Relaxed surfaces of SiNbSb (P4/nmm)

Miller indices refer to the conventional cell with roughly a = 3.6 Å, c = 8.2 Å. A slab's termination, or an adsorbate's site, needn't be the most stable one. Unless it was free, the lattice is the bulk crystal's, which may come from another functional.

A (100) slab (6 Nb, 6 Sb and 6 Si atoms), relaxed in RPBE:
18
Lattice="3.6855 0 0 0 8.2918 0 0 0 23.9937" pbc="T T F"
Sb 0.921 3.289 7.308
Nb 0.921 6.371 7.552
Si 2.764 8.203 7.56
Nb 2.764 2.019 9.238
Sb 2.764 5.04 9.176
Si 0.921 0.019 9.252
Si 2.764 0.002 11.08
Sb 0.921 3.201 11.077
Nb 0.921 6.317 11.078
Nb 2.764 1.975 12.915
Sb 2.764 5.091 12.917
Si 0.921 8.29 12.914
Si 2.764 8.273 14.742
Sb 0.921 3.252 14.818
Nb 0.921 6.273 14.755
Si 0.921 0.089 16.434
Nb 2.764 1.92 16.442
Sb 2.764 5.003 16.685

A (100) slab with O added as an adsorbate (12 Nb, 1 O, 12 Sb and 12 Si atoms), relaxed in RPBE with the first 18 atoms held:
37
Lattice="7.371 0 0 0 8.2918 0 0 0 23.9937" pbc="T T F"
Sb 0.921 3.289 6.058
Sb 4.607 3.289 6.058
Nb 0.921 6.371 6.302
Nb 4.607 6.371 6.302
Si 2.764 8.203 6.31
Si 6.45 8.203 6.31
Sb 2.764 5.04 7.926
Sb 6.45 5.04 7.926
Si 0.921 0.019 8.002
Si 4.607 0.019 8.002
Nb 2.764 2.019 7.988
Nb 6.45 2.019 7.988
Si 2.764 0.002 9.83
Si 6.45 0.002 9.83
Sb 0.921 3.201 9.827
Sb 4.607 3.201 9.827
Nb 0.921 6.317 9.828
Nb 4.607 6.317 9.828
Si 0.921 0.008 11.648
Si 4.607 0.019 11.656
Nb 2.768 1.986 11.668
Nb 6.445 1.986 11.668
Sb 2.795 5.076 11.663
Sb 6.418 5.076 11.663
Nb 0.921 6.247 13.446
Si 2.768 -0.001 13.504
Si 6.445 -0.001 13.504
Sb 0.921 3.272 13.502
Nb 4.607 6.296 13.522
Sb 4.607 3.169 13.771
Si 0.921 8.107 15.168
Si 4.607 0.096 15.292
Nb 2.445 1.906 15.413
Nb 6.769 1.906 15.413
Sb 2.782 5.196 15.495
Sb 6.431 5.196 15.495
O 0.921 2.345 16.596

A (100) slab with O added as an adsorbate (12 Nb, 1 O, 12 Sb and 12 Si atoms), relaxed in RPBE with the first 18 atoms held:
37
Lattice="7.371 0 0 0 8.2918 0 0 0 23.9937" pbc="T T F"
Sb 0.921 3.289 6.058
Sb 4.607 3.289 6.058
Nb 0.921 6.371 6.302
Nb 4.607 6.371 6.302
Si 2.764 8.203 6.31
Si 6.45 8.203 6.31
Sb 2.764 5.04 7.926
Sb 6.45 5.04 7.926
Si 0.921 0.019 8.002
Si 4.607 0.019 8.002
Nb 2.764 2.019 7.988
Nb 6.45 2.019 7.988
Si 2.764 0.002 9.83
Si 6.45 0.002 9.83
Sb 0.921 3.201 9.827
Sb 4.607 3.201 9.827
Nb 0.921 6.317 9.828
Nb 4.607 6.317 9.828
Si 0.91 0.005 11.645
Si 4.618 0.005 11.645
Nb 2.764 1.992 11.637
Nb 6.45 1.992 11.697
Sb 2.764 5.078 11.688
Sb 6.45 5.062 11.68
Si 2.764 8.287 13.433
Nb 0.935 6.293 13.488
Nb 4.594 6.293 13.488
Si 6.45 8.256 13.462
Sb 0.966 3.256 13.664
Sb 4.563 3.256 13.664
Si 0.914 0.013 15.21
Si 4.614 0.013 15.21
Nb 6.45 1.851 15.224
Nb 2.764 1.936 15.524
Sb 6.45 5.022 15.47
Sb 2.764 6.192 15.858
O 2.764 2.475 17.17

A (100) slab (12 Nb, 12 Sb and 12 Si atoms), relaxed in RPBE with the first 18 atoms held:
36
Lattice="7.371 0 0 0 8.2918 0 0 0 23.9937" pbc="T T F"
Sb 0.921 3.289 6.058
Sb 4.607 3.289 6.058
Nb 0.921 6.371 6.302
Nb 4.607 6.371 6.302
Si 2.764 8.203 6.31
Si 6.45 8.203 6.31
Sb 2.764 5.04 7.926
Sb 6.45 5.04 7.926
Si 0.921 0.019 8.002
Si 4.607 0.019 8.002
Nb 2.764 2.019 7.988
Nb 6.45 2.019 7.988
Si 2.764 0.002 9.83
Si 6.45 0.002 9.83
Sb 0.921 3.201 9.827
Sb 4.607 3.201 9.827
Nb 0.921 6.317 9.828
Nb 4.607 6.317 9.828
Nb 2.764 1.975 11.666
Nb 6.449 1.975 11.666
Sb 2.764 5.091 11.667
Sb 6.449 5.091 11.667
Si 0.921 8.29 11.663
Si 4.607 8.29 11.663
Nb 0.921 6.273 13.506
Nb 4.607 6.273 13.506
Si 2.764 8.273 13.492
Si 6.45 8.273 13.492
Sb 0.921 3.25 13.567
Sb 4.607 3.25 13.567
Si 0.921 0.09 15.182
Si 4.607 0.091 15.183
Nb 2.763 1.923 15.192
Nb 6.45 1.923 15.192
Sb 2.764 5.003 15.436
Sb 6.449 5.003 15.436
